Relaxed crystal structures

Na2AgZrO4 (C2/m), relaxed in r2SCAN:
{"group": "C2/m", "cell": {"a": 10.851, "b": 3.18, "c": 5.901, "beta": 97.94}, "sites": [["Ag", "2a", 0, 0, 0], ["Zr", "2d", 0, 0.5, 0.5], ["Na", "4i", 0.2563, 0, 0.7598], ["O", "4i", 0.6022, 0, 0.8437], ["O", "4i", 0.114, 0, 0.4215]]}

Ca2AgCdO4 (C2/m), relaxed in PBE0:
{"group": "C2/m", "cell": {"a": 6.083, "b": 3.273, "c": 10.835, "beta": 94.09}, "sites": [["Ag", "2a", 0, 0, 0], ["Cd", "2d", 0, 0.5, 0.5], ["Ca", "4i", 0.7895, 0, 0.2504], ["O", "4i", 0.4539, 0, 0.1314], ["O", "4i", 0.139, 0, 0.3742]]}
